Relaxed structures from a DFT study of the Si vacancy on Si/Ta-terminated C40 TaSi2(11-20)

They can include metastable forms and reference structures, such as a clean host or a free molecule. Learned potentials proposed many of the starting structures, and made any amorphous part.

A slab (Si47Ta24), relaxed in r2SCAN with the first 24 atoms held:
71
Lattice="6.5569 -8.2733 0 6.5569 8.2733 0 0 0 23" pbc="T T F"
Si 5.464 -5.447 6.5
Si 5.464 -2.826 6.5
Ta 5.464 0 6.5
Ta 12.021 0 6.5
Si 5.464 2.826 6.5
Si 5.464 5.447 6.5
Si 7.65 -3.481 7.635
Si 3.278 3.481 7.635
Si 9.835 3.481 7.635
Si 7.65 4.792 7.635
Ta 7.65 -6.205 7.694
Ta 3.278 -2.068 7.694
Ta 9.835 -2.068 7.694
Ta 7.65 2.068 7.694
Si 1.093 -0.655 7.753
Si 7.65 -0.655 7.753
Si 3.278 0.655 7.753
Si 9.835 0.655 7.753
Ta 5.464 -4.137 8.888
Si 5.464 -1.311 8.888
Si 12.021 -1.311 8.888
Si 5.464 1.311 8.888
Si 12.021 1.311 8.888
Ta 5.464 4.137 8.888
Si 3.287 -0.657 9.977
Si 9.84 -0.66 9.986
Si 1.088 0.66 9.972
Si 7.646 0.659 9.974
Si 7.665 -4.802 10.077
Si 3.271 -3.477 10.085
Si 9.823 -3.472 10.095
Ta 7.642 -2.072 10.075
Ta 3.288 2.068 10.08
Ta 9.841 2.057 10.097
Si 7.67 3.471 10.065
Ta 7.656 6.196 10.068
Si 5.453 -5.441 11.308
Si 5.472 -2.825 11.312
Ta 5.469 0.002 11.314
Ta 12.011 0.012 11.299
Si 5.455 2.83 11.314
Si 5.483 5.445 11.289
Si 7.643 -3.504 12.377
Ta 7.673 2.068 12.436
Si 3.266 3.476 12.397
Si 9.835 3.482 12.392
Si 7.655 4.785 12.381
Ta 7.652 -6.219 12.457
Ta 3.26 -2.065 12.461
Ta 9.824 -2.115 12.46
Si 1.095 -0.651 12.479
Si 7.692 -0.64 12.485
Si 3.291 0.653 12.527
Si 9.843 0.617 12.59
Si 5.481 6.896 13.633
Ta 5.465 -4.136 13.657
Ta 5.451 4.162 13.652
Si 5.49 -6.911 13.795
Si 5.434 -1.377 13.784
Si 5.538 1.396 13.79
Ta 7.768 -2.048 14.616
Si 7.7 0.602 14.706
Ta 3.215 2.096 14.68
Ta 9.767 2.131 14.682
Ta 7.713 6.196 14.662
Si 7.671 -4.782 14.835
Si 3.237 -3.494 14.848
Si 3.291 -0.602 14.8
Si 1.127 0.592 14.762
Si 9.804 -3.466 14.908
Si 7.67 3.474 14.863

A slab (Si47Ta24), relaxed in r2SCAN with the first 24 atoms held:
71
Lattice="6.5569 -8.2733 0 6.5569 8.2733 0 0 0 23" pbc="T T F"
Si 5.464 -5.447 6.5
Si 5.464 -2.826 6.5
Ta 5.464 0 6.5
Ta 12.021 0 6.5
Si 5.464 2.826 6.5
Si 5.464 5.447 6.5
Si 7.65 -3.481 7.635
Si 3.278 3.481 7.635
Si 9.835 3.481 7.635
Si 7.65 4.792 7.635
Ta 7.65 -6.205 7.694
Ta 3.278 -2.068 7.694
Ta 9.835 -2.068 7.694
Ta 7.65 2.068 7.694
Si 1.093 -0.655 7.753
Si 7.65 -0.655 7.753
Si 3.278 0.655 7.753
Si 9.835 0.655 7.753
Ta 5.464 -4.137 8.888
Si 5.464 -1.311 8.888
Si 12.021 -1.311 8.888
Si 5.464 1.311 8.888
Si 12.021 1.311 8.888
Ta 5.464 4.137 8.888
Si 3.281 -0.654 9.981
Si 9.811 -0.646 9.966
Si 1.107 0.679 9.993
Si 7.641 0.669 9.973
Si 7.649 -4.808 10.108
Si 3.254 -3.453 10.07
Si 9.82 -3.467 10.098
Ta 7.639 -2.062 10.097
Ta 3.293 2.083 10.071
Ta 9.837 2.091 10.054
Si 7.659 3.502 10.113
Ta 7.628 6.232 10.136
Ta 12.018 -0.034 11.198
Si 5.482 -2.867 11.336
Ta 5.471 -0.021 11.328
Si 5.468 2.806 11.287
Si 5.479 5.423 11.341
Si 5.443 -5.535 11.378
Si 7.676 -3.495 12.402
Ta 3.269 -2.027 12.395
Si 9.857 0.727 12.424
Ta 7.685 2.076 12.447
Si 3.282 3.484 12.378
Si 9.829 3.535 12.385
Ta 7.691 -6.193 12.495
Ta 9.866 -2.035 12.511
Si 7.702 -0.613 12.528
Si 7.666 4.802 12.486
Si 1.043 -0.606 12.58
Si 3.247 0.628 12.551
Ta 5.482 -4.213 13.68
Si 5.512 -1.477 13.729
Ta 5.451 4.002 13.658
Si 5.558 1.292 13.787
Ta 11.956 0.579 13.914
Si 5.618 6.404 14.173
Ta 7.858 -2.047 14.691
Ta 3.275 2.053 14.697
Ta 9.786 2.218 14.686
Si 3.23 -3.254 14.769
Si 3.495 -0.727 14.793
Si 7.707 0.664 14.807
Si 7.653 3.51 14.842
Si 7.769 -4.677 14.856
Si 9.913 -3.485 14.919
Si 9.87 -0.5 14.948
Si 7.508 -7.05 15.117

A slab (Si47Ta24), relaxed in r2SCAN with the first 24 atoms held:
71
Lattice="6.5569 -8.2733 0 6.5569 8.2733 0 0 0 23" pbc="T T F"
Si 5.464 -5.447 6.5
Si 5.464 -2.826 6.5
Ta 5.464 0 6.5
Ta 12.021 0 6.5
Si 5.464 2.826 6.5
Si 5.464 5.447 6.5
Si 7.65 -3.481 7.635
Si 3.278 3.481 7.635
Si 9.835 3.481 7.635
Si 7.65 4.792 7.635
Ta 7.65 -6.205 7.694
Ta 3.278 -2.068 7.694
Ta 9.835 -2.068 7.694
Ta 7.65 2.068 7.694
Si 1.093 -0.655 7.753
Si 7.65 -0.655 7.753
Si 3.278 0.655 7.753
Si 9.835 0.655 7.753
Ta 5.464 -4.137 8.888
Si 5.464 -1.311 8.888
Si 12.021 -1.311 8.888
Si 5.464 1.311 8.888
Si 12.021 1.311 8.888
Ta 5.464 4.137 8.888
Si 3.275 -0.65 9.96
Si 9.824 -0.665 9.983
Si 1.11 0.669 9.993
Si 7.648 0.662 9.979
Si 7.66 -4.809 10.095
Si 3.249 -3.469 10.06
Si 9.836 -3.466 10.117
Ta 7.641 -2.072 10.073
Ta 3.289 2.077 10.075
Ta 9.841 2.073 10.088
Si 7.655 3.494 10.129
Ta 7.631 6.211 10.097
Ta 12.036 -0.017 11.199
Si 5.445 -5.446 11.333
Si 5.469 -2.818 11.268
Ta 5.451 0.005 11.323
Si 5.452 2.838 11.327
Si 5.491 5.493 11.414
Si 7.641 -3.496 12.369
Ta 3.288 -2.016 12.354
Si 3.23 3.453 12.4
Si 9.834 3.558 12.38
Ta 7.578 -6.222 12.537
Ta 9.818 -2.089 12.51
Si 1.041 -0.691 12.542
Si 7.691 -0.632 12.515
Si 3.206 0.649 12.524
Si 9.915 0.639 12.508
Ta 7.717 2.065 12.484
Si 7.647 4.832 12.536
Ta 5.436 -3.991 13.684
Si 5.454 -1.308 13.695
Ta 5.392 4.056 13.661
Si 5.535 1.357 13.789
Ta 11.973 -0.194 13.978
Ta 9.762 2.169 14.646
Si 3.123 -3.232 14.714
Ta 7.669 -2.129 14.676
Ta 3.221 2.043 14.703
Si 5.775 -6.182 14.802
Si 3.398 -0.779 14.815
Si 7.666 0.6 14.822
Si 7.71 -4.771 14.949
Si 9.867 -3.394 14.897
Si 1.127 0.585 14.883
Si 7.596 3.548 14.855
Si 9.738 -0.717 14.974

A slab (Si47Ta24), relaxed in r2SCAN with the first 24 atoms held:
71
Lattice="6.5569 -8.2733 0 6.5569 8.2733 0 0 0 23" pbc="T T F"
Si 5.464 -5.447 6.5
Si 5.464 -2.826 6.5
Ta 5.464 0 6.5
Ta 12.021 0 6.5
Si 5.464 2.826 6.5
Si 5.464 5.447 6.5
Si 7.65 -3.481 7.635
Si 3.278 3.481 7.635
Si 9.835 3.481 7.635
Si 7.65 4.792 7.635
Ta 7.65 -6.205 7.694
Ta 3.278 -2.068 7.694
Ta 9.835 -2.068 7.694
Ta 7.65 2.068 7.694
Si 1.093 -0.655 7.753
Si 7.65 -0.655 7.753
Si 3.278 0.655 7.753
Si 9.835 0.655 7.753
Ta 5.464 -4.137 8.888
Si 5.464 -1.311 8.888
Si 12.021 -1.311 8.888
Si 5.464 1.311 8.888
Si 12.021 1.311 8.888
Ta 5.464 4.137 8.888
Si 3.285 -0.655 9.978
Si 9.84 -0.657 9.98
Si 1.093 0.658 9.972
Si 7.641 0.657 9.978
Si 7.663 -4.8 10.076
Si 3.27 -3.473 10.089
Si 9.82 -3.477 10.085
Ta 7.651 -2.075 10.081
Ta 3.282 2.077 10.081
Ta 9.839 2.072 10.074
Si 7.666 3.474 10.072
Ta 7.651 6.199 10.077
Si 5.454 -5.45 11.304
Si 5.477 -2.82 11.312
Ta 5.46 0.003 11.308
Ta 12.02 0.009 11.291
Si 5.445 2.829 11.31
Si 5.471 5.451 11.29
Ta 7.675 -6.203 12.443
Si 7.662 -3.507 12.401
Si 3.275 3.527 12.439
Si 9.819 3.48 12.391
Si 7.661 4.795 12.388
Ta 3.27 -2.058 12.48
Ta 9.802 -2.065 12.456
Si 1.102 -0.635 12.492
Si 7.637 -0.646 12.509
Si 9.833 0.628 12.517
Si 3.287 0.661 12.519
Ta 7.657 2.075 12.468
Ta 5.438 -4.15 13.645
Ta 5.513 4.136 13.627
Si 5.498 -6.908 13.734
Si 12.003 -1.393 13.689
Si 5.47 -1.391 13.806
Si 5.494 1.387 13.767
Ta 7.771 -2.144 14.647
Ta 9.758 2.049 14.682
Ta 3.183 2.139 14.67
Ta 7.747 6.214 14.665
Si 9.849 -0.635 14.774
Si 3.306 -0.535 14.781
Si 1.082 0.636 14.768
Si 7.633 0.555 14.75
Si 7.567 -4.876 14.867
Si 3.255 -3.486 14.882
Si 7.692 3.493 14.882

A slab (Si47Ta24), relaxed in r2SCAN with the first 24 atoms held:
71
Lattice="6.5569 -8.2733 0 6.5569 8.2733 0 0 0 23" pbc="T T F"
Si 5.464 -5.447 6.5
Si 5.464 -2.826 6.5
Ta 5.464 0 6.5
Ta 12.021 0 6.5
Si 5.464 2.826 6.5
Si 5.464 5.447 6.5
Si 7.65 -3.481 7.635
Si 3.278 3.481 7.635
Si 9.835 3.481 7.635
Si 7.65 4.792 7.635
Ta 7.65 -6.205 7.694
Ta 3.278 -2.068 7.694
Ta 9.835 -2.068 7.694
Ta 7.65 2.068 7.694
Si 1.093 -0.655 7.753
Si 7.65 -0.655 7.753
Si 3.278 0.655 7.753
Si 9.835 0.655 7.753
Ta 5.464 -4.137 8.888
Si 5.464 -1.311 8.888
Si 12.021 -1.311 8.888
Si 5.464 1.311 8.888
Si 12.021 1.311 8.888
Ta 5.464 4.137 8.888
Si 3.279 -0.664 9.977
Si 9.839 -0.658 9.986
Si 1.089 0.66 9.969
Si 7.653 0.658 9.975
Si 7.664 -4.795 10.079
Si 3.261 -3.483 10.078
Si 9.826 -3.47 10.078
Ta 7.646 -2.066 10.09
Ta 3.281 2.076 10.073
Ta 9.844 2.07 10.086
Si 7.648 3.461 10.102
Ta 7.643 6.2 10.076
Si 5.459 -5.443 11.306
Si 5.479 -2.832 11.306
Ta 5.465 -0.005 11.255
Ta 12.024 0.002 11.313
Si 5.467 5.433 11.309
Si 5.443 2.771 11.378
Ta 7.672 -6.205 12.43
Si 7.672 -3.495 12.389
Ta 3.264 -2.089 12.449
Ta 9.803 -2.048 12.444
Si 3.298 3.475 12.407
Si 9.829 3.48 12.392
Si 7.66 4.776 12.384
Si 1.129 -0.635 12.486
Si 3.303 0.663 12.494
Si 9.832 0.666 12.516
Ta 7.672 2.061 12.457
Si 7.588 -0.596 12.577
Ta 5.486 -4.146 13.665
Si 5.43 -1.426 13.721
Ta 5.473 4.193 13.663
Si 5.531 -6.906 13.761
Si 11.977 -1.357 13.758
Ta 3.319 2.06 14.646
Ta 7.716 -2.087 14.692
Si 1.172 0.61 14.719
Ta 9.805 2.088 14.694
Ta 7.752 6.196 14.659
Si 7.766 -4.814 14.844
Si 3.347 -0.605 14.764
Si 9.845 -0.601 14.788
Si 7.706 0.589 14.822
Si 3.254 -3.496 14.854
Si 9.829 -3.437 14.867
Si 7.617 3.368 14.852

A slab (Si47Ta24), relaxed in r2SCAN with the first 24 atoms held:
71
Lattice="6.5569 -8.2733 0 6.5569 8.2733 0 0 0 23" pbc="T T F"
Si 5.464 -5.447 6.5
Si 5.464 -2.826 6.5
Ta 5.464 0 6.5
Ta 12.021 0 6.5
Si 5.464 2.826 6.5
Si 5.464 5.447 6.5
Si 7.65 -3.481 7.635
Si 3.278 3.481 7.635
Si 9.835 3.481 7.635
Si 7.65 4.792 7.635
Ta 7.65 -6.205 7.694
Ta 3.278 -2.068 7.694
Ta 9.835 -2.068 7.694
Ta 7.65 2.068 7.694
Si 1.093 -0.655 7.753
Si 7.65 -0.655 7.753
Si 3.278 0.655 7.753
Si 9.835 0.655 7.753
Ta 5.464 -4.137 8.888
Si 5.464 -1.311 8.888
Si 12.021 -1.311 8.888
Si 5.464 1.311 8.888
Si 12.021 1.311 8.888
Ta 5.464 4.137 8.888
Si 3.285 -0.659 9.982
Si 9.833 -0.665 9.987
Si 1.111 0.672 9.972
Si 7.656 0.657 9.971
Si 7.67 3.45 10.038
Si 7.665 -4.81 10.098
Si 3.272 -3.463 10.094
Si 9.835 -3.471 10.112
Ta 7.647 -2.082 10.07
Ta 3.3 2.061 10.116
Ta 9.86 2.059 10.115
Ta 7.638 6.206 10.075
Ta 12.048 -0.011 11.222
Si 5.461 -2.799 11.286
Ta 5.454 0.053 11.308
Si 5.46 2.872 11.312
Si 5.464 5.509 11.346
Si 5.464 -5.429 11.356
Si 7.634 4.682 12.255
Si 7.631 -3.478 12.376
Ta 3.252 -2.092 12.418
Si 1.134 -0.633 12.401
Ta 7.67 2.019 12.41
Si 3.259 3.49 12.404
Si 9.827 3.472 12.448
Ta 7.602 -6.22 12.542
Ta 9.825 -2.076 12.502
Si 7.68 -0.664 12.47
Si 9.943 0.635 12.573
Si 3.271 0.637 12.661
Ta 5.401 -3.908 13.725
Si 5.424 -1.247 13.65
Ta 5.478 4.177 13.661
Si 5.495 1.368 13.816
Ta 12.186 -0.299 14.026
Si 7.539 6.006 14.332
Si 5.794 -6.189 14.667
Ta 7.659 -2.072 14.666
Si 7.717 0.568 14.726
Ta 9.782 2.146 14.719
Ta 3.275 2.22 14.712
Si 3.027 -3.458 14.811
Si 7.69 -4.73 14.924
Si 9.835 -3.397 14.877
Si 7.495 3.183 14.882
Si 9.817 -0.71 14.952
Si 1.252 0.772 15.037

A slab (Si47Ta24), relaxed in r2SCAN with the first 24 atoms held:
71
Lattice="6.5569 -8.2733 0 6.5569 8.2733 0 0 0 23" pbc="T T F"
Si 5.464 -5.447 6.5
Si 5.464 -2.826 6.5
Ta 5.464 0 6.5
Ta 12.021 0 6.5
Si 5.464 2.826 6.5
Si 5.464 5.447 6.5
Si 7.65 -3.481 7.635
Si 3.278 3.481 7.635
Si 9.835 3.481 7.635
Si 7.65 4.792 7.635
Ta 7.65 -6.205 7.694
Ta 3.278 -2.068 7.694
Ta 9.835 -2.068 7.694
Ta 7.65 2.068 7.694
Si 1.093 -0.655 7.753
Si 7.65 -0.655 7.753
Si 3.278 0.655 7.753
Si 9.835 0.655 7.753
Ta 5.464 -4.137 8.888
Si 5.464 -1.311 8.888
Si 12.021 -1.311 8.888
Si 5.464 1.311 8.888
Si 12.021 1.311 8.888
Ta 5.464 4.137 8.888
Si 3.282 -0.66 9.969
Si 9.832 -0.658 9.975
Si 1.092 0.664 9.977
Si 7.646 0.658 9.986
Si 7.668 -4.791 10.079
Si 3.265 -3.478 10.079
Si 9.837 -3.461 10.102
Ta 7.641 -2.07 10.085
Ta 3.285 2.073 10.076
Ta 9.839 2.066 10.09
Si 7.66 3.47 10.078
Ta 7.648 6.197 10.073
Si 5.449 -5.442 11.306
Si 5.469 -2.831 11.306
Ta 5.461 -0.002 11.313
Ta 12.02 0.006 11.255
Si 5.461 2.84 11.31
Si 5.485 5.503 11.378
Ta 7.664 -6.184 12.449
Si 7.656 -3.48 12.393
Ta 3.256 -2.068 12.43
Ta 7.682 2.048 12.444
Si 3.268 3.497 12.384
Si 9.813 3.495 12.39
Si 7.63 4.798 12.408
Ta 9.813 -2.061 12.457
Si 1.067 -0.663 12.494
Si 7.653 -0.667 12.516
Si 3.242 0.635 12.486
Si 9.897 0.595 12.577
Si 5.498 -6.848 13.721
Ta 5.442 -4.127 13.665
Ta 5.455 4.08 13.664
Si 5.397 -1.367 13.761
Si 5.508 1.357 13.758
Ta 7.61 6.214 14.646
Ta 7.678 -2.088 14.695
Si 3.199 -0.61 14.719
Ta 3.178 2.077 14.659
Ta 9.769 2.086 14.693
Si 3.163 -3.459 14.844
Si 9.779 -0.591 14.821
Si 1.025 0.605 14.764
Si 7.641 0.6 14.788
Si 7.675 -4.778 14.855
Si 9.868 -3.366 14.852
Si 7.656 3.436 14.867
